Relaxed structures from a DFT study of Ti on Ga's site at the threading edge (a-type) dislocation in GaN (P63mc)

They can include metastable forms and reference structures, such as a clean host or a free molecule. Learned potentials proposed many of the starting structures, and made any amorphous part.

The defect in the dipole's cell (Ga339N340Ti, net moment 1 μB), relaxed in r2SCAN:
680
Lattice="27.1054 0 -0.0001 1.511 27.6512 -0.0001 0 0 10.3674" pbc="T T T"
Ga 19.521 1.543 -0.001
Ga 16.191 1.605 0
Ga 12.819 1.769 0
Ga 26.25 1.755 -0.001
Ga 2.558 1.94 -0.001
Ga 9.424 1.951 0
Ga 4.123 4.736 0
Ga 7.866 4.755 0.001
Ga 17.974 9.798 0.002
Ga 21.075 9.764 0
Ga 24.166 9.843 -0.001
Ga 14.908 9.934 0.002
Ga 11.896 10.127 0.001
Ga 19.521 12.531 0.001
Ga 16.488 12.672 0.004
Ga 13.499 12.892 0.002
Ga 10.526 13.121 0.001
Ga 7.515 13.283 -0.001
Ga 18.029 15.371 0.009
Ga 15.071 15.661 0.003
Ga 12.075 15.86 0.004
Ga 2.9 15.97 -0.001
Ga 9.045 16.012 0.003
Ga 5.97 16.053 0.001
Ti 19.589 18.06 0.012
Ga 13.675 18.609 0.006
Ga 1.29 18.685 -0.001
Ga 10.612 18.747 0.005
Ga 4.386 18.795 0.002
Ga 7.506 18.815 0.003
Ga 18.596 21.12 0.009
Ga 15.44 21.32 0.013
Ga 26.62 21.36 0.006
Ga 2.7 21.497 0
Ga 9.102 21.546 0.003
Ga 12.286 21.458 0.005
Ga 5.903 21.562 0.001
Ga 21.036 23.657 0.013
Ga 17.499 23.905 0.008
Ga 24.574 23.929 0.003
Ga 14.117 24.098 0.005
Ga 27.972 24.119 0.001
Ga 10.795 24.238 0.002
Ga 4.208 24.253 0
Ga 7.505 24.292 0.001
Ga 19.346 26.477 0.001
Ga 22.72 26.479 -0.001
Ga 15.933 26.664 0.003
Ga 26.149 26.67 0.001
Ga 12.545 26.848 0.003
Ga 2.451 26.852 0.001
Ga 5.837 27.001 0
Ga 9.172 27 0
N 17.977 9.809 1.946
N 21.077 9.773 1.944
N 14.906 9.949 1.949
N 24.17 9.853 1.943
N 27.211 10.049 1.941
N 11.879 10.143 1.947
N 3.035 10.374 1.923
N 8.944 10.417 1.925
N 5.989 10.649 1.9
N 19.526 12.554 1.936
N 22.573 12.575 1.932
N 16.502 12.698 1.945
N 25.583 12.77 1.936
N 13.51 12.913 1.947
N 1.436 13.064 1.935
N 10.534 13.134 1.94
N 4.439 13.291 1.929
N 7.527 13.312 1.931
N 21.035 15.287 1.909
N 18.043 15.421 1.94
N 24.025 15.464 1.928
N 15.082 15.683 1.948
N 26.976 15.78 1.936
N 12.086 15.878 1.946
N 2.889 15.988 1.938
N 9.058 16.03 1.942
N 5.971 16.067 1.94
N 19.565 18.105 1.936
N 22.481 18.114 1.899
N 16.688 18.44 1.94
N 25.37 18.498 1.925
N 13.675 18.623 1.949
N 1.293 18.696 1.941
N 4.388 18.802 1.945
N 7.51 18.821 1.947
N 10.618 18.758 1.949
N 18.54 21.158 1.949
N 23.504 21.176 1.933
N 19.521 1.523 1.965
N 16.193 1.581 1.966
N 22.857 1.568 1.965
N 12.817 1.746 1.966
N 26.252 1.726 1.964
N 2.562 1.914 1.967
N 9.42 1.929 1.968
N 5.995 2.092 1.974
N 17.882 4.272 1.96
N 21.164 4.258 1.959
N 24.471 4.33 1.96
N 14.588 4.367 1.962
N 0.73 4.494 1.962
N 11.243 4.534 1.965
N 4.169 4.709 1.971
N 7.818 4.728 1.973
N 19.524 7.003 1.953
N 22.733 7.025 1.953
N 16.324 7.069 1.955
N 25.954 7.14 1.953
N 13.122 7.209 1.956
N 2.093 7.358 1.951
N 9.893 7.412 1.954
N 5.212 7.795 1.951
N 6.781 7.806 1.952
N 15.453 21.308 1.968
N 26.616 21.351 1.958
N 2.698 21.49 1.953
N 9.106 21.542 1.956
N 12.293 21.454 1.958
N 5.904 21.556 1.954
N 21.029 23.623 1.985
N 17.495 23.887 1.973
N 24.575 23.902 1.967
N 14.119 24.071 1.965
N 27.972 24.09 1.961
N 4.207 24.231 1.961
N 10.799 24.218 1.963
N 7.507 24.275 1.961
N 19.349 26.451 1.972
N 22.715 26.45 1.971
N 15.934 26.637 1.968
N 26.147 26.637 1.966
N 2.449 26.82 1.964
N 12.548 26.82 1.966
N 5.834 26.974 1.967
N 9.177 26.975 1.967
Ga 22.154 19.956 2.436
Ga 19.913 19.969 2.46
Ga 17.851 0.664 2.592
Ga 21.192 0.662 2.591
Ga 14.47 0.826 2.594
Ga 24.588 0.822 2.593
Ga 0.891 1.004 2.594
Ga 11.082 1.008 2.595
Ga 4.309 1.176 2.591
Ga 7.679 1.178 2.592
Ga 16.218 3.431 2.592
Ga 19.521 3.372 2.592
Ga 22.83 3.416 2.591
Ga 12.881 3.587 2.593
Ga 26.186 3.563 2.592
Ga 2.484 3.753 2.596
Ga 9.498 3.771 2.597
Ga 5.995 3.97 2.597
Ga 17.909 6.115 2.593
Ga 21.135 6.1 2.592
Ga 14.686 6.211 2.592
Ga 24.374 6.171 2.591
Ga 0.529 6.33 2.59
Ga 11.45 6.375 2.592
Ga 3.819 6.532 2.592
Ga 8.175 6.554 2.594
Ga 19.52 8.841 2.594
Ga 16.402 8.909 2.596
Ga 22.651 8.862 2.593
Ga 25.758 8.976 2.594
Ga 13.323 9.052 2.597
Ga 1.702 9.184 2.595
Ga 10.292 9.244 2.597
Ga 4.611 9.552 2.589
Ga 7.378 9.569 2.589
Ga 17.979 11.64 2.595
Ga 21.059 11.6 2.592
Ga 24.134 11.684 2.591
Ga 14.942 11.792 2.597
Ga 27.154 11.891 2.59
Ga 11.946 11.994 2.594
Ga 3.008 12.195 2.59
Ga 8.973 12.238 2.593
Ga 5.988 12.404 2.591
Ga 19.513 14.368 2.59
Ga 22.579 14.391 2.583
Ga 16.491 14.529 2.598
Ga 25.587 14.602 2.587
Ga 13.521 14.762 2.594
Ga 1.44 14.897 2.589
Ga 10.528 14.966 2.594
Ga 4.448 15.096 2.593
Ga 7.507 15.117 2.594
Ga 21.047 17.077 2.578
Ga 18.033 17.238 2.604
Ga 24.023 17.289 2.57
Ga 15.12 17.532 2.593
Ga 26.942 17.619 2.584
Ga 12.107 17.716 2.596
Ga 2.866 17.811 2.592
Ga 5.954 17.888 2.593
Ga 9.049 17.853 2.595
Ga 16.947 20.266 2.606
Ga 25.115 20.313 2.586
Ga 1.142 20.519 2.593
Ga 13.83 20.456 2.599
Ga 4.318 20.629 2.592
Ga 10.677 20.588 2.595
Ga 7.503 20.65 2.593
Ga 19.141 22.912 2.594
Ga 22.923 22.926 2.586
Ga 15.743 23.127 2.592
Ga 26.335 23.163 2.587
Ga 2.573 23.317 2.589
Ga 12.42 23.285 2.592
Ga 5.868 23.388 2.591
Ga 9.139 23.376 2.592
Ga 21.032 25.53 2.588
Ga 17.593 25.718 2.595
Ga 24.479 25.729 2.593
Ga 14.197 25.902 2.595
Ga 27.894 25.917 2.592
Ga 4.172 26.068 2.591
Ga 7.505 26.117 2.591
Ga 10.832 26.058 2.593
N 17.913 6.12 4.546
N 21.128 6.107 4.545
N 14.711 6.212 4.545
N 24.349 6.176 4.543
N 0.448 6.321 4.54
N 11.535 6.362 4.542
N 3.562 6.49 4.521
N 8.439 6.51 4.522
N 19.516 8.836 4.538
N 16.403 8.9 4.539
N 22.644 8.857 4.536
N 13.341 9.037 4.538
N 25.742 8.964 4.534
N 1.663 9.164 4.53
N 10.334 9.221 4.534
N 4.54 9.537 4.501
N 7.454 9.554 4.502
N 17.968 11.625 4.534
N 21.057 11.588 4.53
N 24.142 11.668 4.528
N 14.937 11.777 4.538
N 27.159 11.877 4.53
N 11.943 11.975 4.538
N 3.005 12.19 4.522
N 8.98 12.232 4.525
N 5.99 12.369 4.511
N 19.499 14.342 4.52
N 22.59 14.365 4.515
N 16.491 14.522 4.535
N 25.593 14.593 4.525
N 13.516 14.744 4.539
N 1.446 14.886 4.528
N 10.522 14.954 4.535
N 4.455 15.079 4.527
N 7.501 15.1 4.529
N 21.036 17.005 4.486
N 18.078 17.242 4.527
N 23.997 17.286 4.5
N 15.145 17.517 4.541
N 26.925 17.609 4.53
N 12.116 17.705 4.543
N 2.861 17.803 4.535
N 9.048 17.844 4.539
N 5.951 17.882 4.537
N 20.249 19.863 4.517
N 21.82 19.871 4.506
N 24.952 20.302 4.54
N 28.193 20.519 4.547
N 4.301 20.632 4.546
N 10.695 20.588 4.55
N 7.502 20.653 4.547
N 17.846 0.689 4.56
N 21.196 0.69 4.559
N 14.471 0.848 4.558
N 24.586 0.85 4.556
N 0.889 1.032 4.557
N 11.084 1.03 4.559
N 4.314 1.208 4.562
N 7.675 1.208 4.563
N 16.218 3.448 4.553
N 19.519 3.388 4.553
N 22.828 3.436 4.552
N 12.889 3.601 4.554
N 26.177 3.583 4.552
N 2.471 3.768 4.56
N 9.513 3.781 4.561
N 5.996 4.029 4.573
N 17.121 20.25 4.561
N 13.89 20.449 4.556
N 19.202 22.932 4.568
N 22.865 22.958 4.556
N 15.773 23.133 4.56
N 26.308 23.175 4.554
N 2.563 23.333 4.552
N 12.431 23.295 4.556
N 5.865 23.402 4.551
N 9.142 23.388 4.553
N 21.031 25.569 4.567
N 17.601 25.735 4.564
N 24.472 25.753 4.56
N 14.202 25.921 4.559
N 27.889 25.943 4.556
N 4.174 26.095 4.557
N 7.505 26.137 4.556
N 10.83 26.081 4.558
Ga 4.885 7.713 5.085
Ga 7.111 7.729 5.087
Ga 22.419 18.117 5.144
Ga 19.521 1.545 5.183
Ga 16.19 1.606 5.184
Ga 22.859 1.596 5.183
Ga 12.82 1.767 5.184
Ga 26.249 1.752 5.183
Ga 2.557 1.937 5.183
Ga 9.426 1.948 5.184
Ga 5.995 2.124 5.181
Ga 17.883 4.285 5.182
Ga 21.162 4.273 5.181
Ga 24.465 4.348 5.179
Ga 14.594 4.38 5.18
Ga 0.711 4.507 5.177
Ga 11.264 4.543 5.178
Ga 4.122 4.736 5.184
Ga 7.867 4.754 5.185
Ga 19.523 7.006 5.182
Ga 22.72 7.029 5.18
Ga 16.335 7.069 5.182
Ga 25.91 7.141 5.178
Ga 13.168 7.206 5.179
Ga 1.946 7.35 5.178
Ga 10.044 7.399 5.18
Ga 17.974 9.8 5.185
Ga 21.075 9.766 5.183
Ga 24.166 9.845 5.183
Ga 14.911 9.939 5.185
Ga 27.195 10.041 5.182
Ga 11.896 10.128 5.185
Ga 3.013 10.374 5.178
Ga 8.969 10.414 5.18
Ga 5.99 10.573 5.167
Ga 19.519 12.536 5.184
Ga 22.582 12.56 5.181
Ga 16.496 12.687 5.186
Ga 25.59 12.762 5.18
Ga 13.501 12.895 5.186
Ga 1.445 13.056 5.18
Ga 10.527 13.122 5.185
Ga 4.452 13.264 5.181
Ga 7.515 13.284 5.183
Ga 21.04 15.248 5.176
Ga 18.053 15.415 5.183
Ga 24.021 15.466 5.173
Ga 15.077 15.664 5.188
Ga 26.982 15.768 5.18
Ga 12.079 15.862 5.188
Ga 2.897 15.972 5.184
Ga 9.046 16.013 5.187
Ga 5.969 16.054 5.185
Ga 19.652 18.104 5.159
Ga 16.728 18.42 5.197
Ga 25.331 18.478 5.185
Ga 13.696 18.605 5.192
Ga 1.274 18.683 5.185
Ga 10.62 18.746 5.19
Ga 4.38 18.795 5.186
Ga 7.506 18.814 5.187
Ga 18.858 21.102 5.194
Ga 23.215 21.129 5.164
Ga 15.561 21.292 5.183
Ga 26.513 21.336 5.175
Ga 2.665 21.491 5.183
Ga 9.113 21.544 5.186
Ga 12.327 21.451 5.187
Ga 5.895 21.56 5.185
Ga 21.033 23.689 5.191
Ga 17.521 23.89 5.193
Ga 24.552 23.91 5.188
Ga 14.135 24.08 5.187
Ga 27.957 24.104 5.184
Ga 4.201 24.247 5.184
Ga 10.803 24.231 5.186
Ga 7.506 24.288 5.184
Ga 19.346 26.483 5.185
Ga 22.72 26.485 5.184
Ga 15.938 26.658 5.188
Ga 26.143 26.663 5.186
Ga 2.446 26.845 5.184
Ga 12.55 26.841 5.186
Ga 5.836 26.998 5.183
Ga 9.174 26.996 5.184
N 19.521 1.522 7.148
N 22.856 1.567 7.149
N 12.818 1.744 7.149
N 26.252 1.725 7.147
N 17.882 4.271 7.144
N 21.164 4.257 7.143
N 24.471 4.33 7.144
N 14.588 4.366 7.145
N 0.73 4.493 7.146
N 11.243 4.534 7.148
N 19.524 7.002 7.137
N 22.733 7.024 7.136
N 16.324 7.068 7.139
N 25.955 7.139 7.137
N 13.122 7.209 7.14
N 2.093 7.358 7.135
N 9.894 7.412 7.137
N 5.212 7.796 7.134
N 6.781 7.806 7.135
N 17.977 9.808 7.13
N 21.078 9.771 7.127
N 14.907 9.95 7.132
N 24.171 9.852 7.126
N 27.211 10.05 7.124
N 11.879 10.143 7.13
N 3.035 10.374 7.106
N 8.944 10.417 7.109
N 5.989 10.649 7.084
N 19.525 12.55 7.12
N 22.575 12.572 7.116
N 16.503 12.7 7.127
N 25.582 12.771 7.119
N 13.51 12.914 7.131
N 1.436 13.066 7.119
N 10.534 13.134 7.123
N 4.439 13.292 7.112
N 7.527 13.313 7.114
N 21.038 15.268 7.097
N 18.049 15.421 7.116
N 24.022 15.468 7.105
N 15.084 15.685 7.132
N 26.975 15.782 7.12
N 12.087 15.879 7.13
N 2.888 15.989 7.121
N 9.058 16.03 7.126
N 5.971 16.067 7.124
N 19.591 18.096 7.073
N 22.477 18.107 7.051
N 16.695 18.442 7.136
N 25.361 18.499 7.121
N 13.682 18.622 7.134
N 1.289 18.696 7.125
N 4.386 18.802 7.129
N 7.51 18.821 7.131
N 10.62 18.758 7.132
N 18.643 21.122 7.123
N 23.441 21.167 7.083
N 15.479 21.307 7.127
N 26.597 21.35 7.12
N 2.692 21.489 7.132
N 9.109 21.542 7.137
N 12.303 21.453 7.137
N 5.903 21.555 7.136
N 14.123 24.067 7.147
N 27.97 24.087 7.143
N 4.206 24.23 7.144
N 10.801 24.217 7.146
N 7.507 24.275 7.145
N 26.146 26.634 7.149
N 2.449 26.819 7.147
N 12.549 26.819 7.149
N 5.834 26.974 7.15
N 16.194 1.58 7.15
N 2.562 1.913 7.15
N 9.421 1.928 7.152
N 5.995 2.092 7.157
N 4.169 4.708 7.155
N 7.819 4.728 7.157
N 21.031 23.62 7.173
N 17.505 23.87 7.158
N 24.57 23.892 7.151
N 19.35 26.448 7.157
N 22.714 26.449 7.156
N 15.937 26.632 7.152
N 9.178 26.974 7.151
Ga 21.048 17.062 7.72
Ga 17.851 0.662 7.776
Ga 21.192 0.661 7.776
Ga 14.471 0.823 7.777
Ga 24.587 0.821 7.776
Ga 0.891 1.004 7.777
Ga 11.082 1.007 7.778
Ga 4.309 1.176 7.775
Ga 7.679 1.177 7.775
Ga 16.218 3.43 7.776
Ga 19.52 3.371 7.775
Ga 22.83 3.415 7.775
Ga 12.882 3.586 7.776
Ga 26.186 3.563 7.775
Ga 2.484 3.753 7.78
Ga 9.498 3.771 7.78
Ga 5.995 3.97 7.781
Ga 17.909 6.115 7.776
Ga 21.135 6.099 7.775
Ga 14.686 6.211 7.776
Ga 24.374 6.17 7.774
Ga 0.529 6.33 7.773
Ga 11.45 6.375 7.775
Ga 3.819 6.531 7.775
Ga 8.175 6.553 7.777
Ga 19.52 8.84 7.777
Ga 16.401 8.909 7.779
Ga 22.651 8.861 7.776
Ga 25.759 8.975 7.777
Ga 13.323 9.052 7.78
Ga 1.701 9.184 7.779
Ga 10.292 9.244 7.781
Ga 4.611 9.552 7.773
Ga 7.378 9.569 7.773
Ga 17.977 11.639 7.778
Ga 21.059 11.599 7.774
Ga 24.135 11.682 7.774
Ga 14.943 11.793 7.779
Ga 27.154 11.892 7.773
Ga 11.946 11.995 7.778
Ga 3.008 12.196 7.774
Ga 8.973 12.238 7.776
Ga 5.988 12.405 7.775
Ga 19.509 14.362 7.772
Ga 22.584 14.385 7.767
Ga 16.495 14.532 7.777
Ga 25.586 14.603 7.769
Ga 13.522 14.763 7.778
Ga 1.439 14.897 7.773
Ga 10.528 14.966 7.778
Ga 4.447 15.096 7.777
Ga 7.507 15.117 7.778
Ga 18.055 17.24 7.756
Ga 24.016 17.286 7.77
Ga 15.126 17.532 7.783
Ga 26.94 17.62 7.773
Ga 12.11 17.717 7.779
Ga 2.864 17.812 7.776
Ga 5.953 17.888 7.777
Ga 9.05 17.854 7.778
Ga 19.87 19.856 7.837
Ga 22.244 19.877 7.788
Ga 16.962 20.274 7.781
Ga 25.105 20.324 7.773
Ga 1.134 20.522 7.767
Ga 13.842 20.457 7.773
Ga 4.316 20.629 7.772
Ga 10.682 20.589 7.774
Ga 7.503 20.65 7.774
Ga 19.152 22.898 7.792
Ga 22.919 22.92 7.782
Ga 15.744 23.124 7.777
Ga 26.336 23.16 7.771
Ga 2.573 23.316 7.772
Ga 12.421 23.284 7.775
Ga 5.868 23.388 7.774
Ga 9.14 23.375 7.775
Ga 21.032 25.526 7.777
Ga 17.596 25.709 7.776
Ga 24.478 25.725 7.774
Ga 14.198 25.9 7.777
Ga 27.893 25.916 7.774
Ga 4.172 26.068 7.774
Ga 7.506 26.117 7.775
Ga 10.832 26.058 7.775
N 21.035 17.024 9.649
N 22.439 19.803 9.614
N 17.847 0.684 9.744
N 21.194 0.685 9.743
N 14.469 0.851 9.741
N 24.588 0.855 9.739
N 0.891 1.037 9.74
N 11.082 1.035 9.742
N 4.315 1.211 9.745
N 7.674 1.21 9.746
N 16.219 3.447 9.737
N 19.519 3.387 9.737
N 22.827 3.435 9.736
N 12.889 3.602 9.738
N 26.178 3.585 9.736
N 2.471 3.769 9.743
N 9.512 3.783 9.745
N 17.913 6.119 9.729
N 21.128 6.106 9.729
N 14.711 6.211 9.729
N 24.348 6.176 9.727
N 0.448 6.322 9.723
N 11.534 6.362 9.726
N 3.563 6.49 9.704
N 8.438 6.511 9.706
N 19.517 8.835 9.722
N 16.403 8.899 9.723
N 22.644 8.855 9.72
N 13.339 9.034 9.722
N 25.743 8.963 9.717
N 1.665 9.162 9.713
N 10.333 9.22 9.717
N 4.54 9.536 9.684
N 7.454 9.553 9.686
N 17.968 11.623 9.718
N 21.058 11.586 9.713
N 24.142 11.666 9.712
N 14.931 11.769 9.72
N 27.165 11.87 9.713
N 11.941 11.973 9.721
N 3.007 12.188 9.705
N 8.979 12.23 9.708
N 5.991 12.368 9.695
N 19.501 14.34 9.705
N 22.593 14.363 9.7
N 16.472 14.499 9.716
N 25.608 14.574 9.706
N 13.51 14.741 9.723
N 1.453 14.882 9.712
N 10.519 14.952 9.718
N 4.457 15.077 9.71
N 7.5 15.098 9.712
N 18.021 17.178 9.693
N 24.035 17.239 9.695
N 15.123 17.512 9.728
N 26.948 17.601 9.713
N 12.104 17.701 9.725
N 2.872 17.8 9.718
N 9.044 17.842 9.722
N 5.954 17.879 9.72
N 19.594 19.708 9.703
N 16.897 20.287 9.727
N 25.153 20.332 9.72
N 1.154 20.522 9.723
N 13.815 20.453 9.731
N 4.321 20.632 9.726
N 10.671 20.587 9.73
N 7.501 20.652 9.728
N 15.741 23.151 9.747
N 26.337 23.191 9.739
N 2.575 23.339 9.736
N 12.418 23.302 9.74
N 5.868 23.404 9.735
N 9.138 23.39 9.736
N 17.594 25.743 9.744
N 24.48 25.765 9.741
N 14.195 25.934 9.741
N 27.896 25.954 9.738
N 4.177 26.099 9.74
N 7.505 26.14 9.739
N 10.827 26.086 9.741
N 5.996 4.031 9.757
N 19.159 22.917 9.761
N 22.909 22.961 9.75
N 21.03 25.549 9.754
Ga 4.886 7.713 10.269
Ga 7.111 7.729 10.271
Ga 25.355 18.486 10.349
Ga 22.859 1.595 10.366
Ga 5.995 2.126 10.364
Ga 17.883 4.284 10.365
Ga 21.162 4.272 10.365
Ga 24.464 4.348 10.363
Ga 14.594 4.379 10.364
Ga 0.711 4.508 10.361
Ga 11.263 4.544 10.362
Ga 19.523 7.005 10.366
Ga 22.72 7.028 10.364
Ga 16.335 7.068 10.365
Ga 25.91 7.14 10.362
Ga 13.167 7.204 10.363
Ga 1.947 7.349 10.362
Ga 10.043 7.399 10.364
Ga 27.197 10.037 10.366
Ga 3.014 10.372 10.361
Ga 8.969 10.413 10.363
Ga 5.991 10.572 10.351
Ga 22.582 12.556 10.366
Ga 25.597 12.751 10.365
Ga 1.447 13.053 10.363
Ga 4.453 13.263 10.365
Ga 21.045 15.246 10.357
Ga 24.041 15.442 10.364
Ga 26.988 15.763 10.362
Ga 22.469 18.11 10.35
Ga 16.692 18.443 10.36
Ga 23.438 21.156 10.355
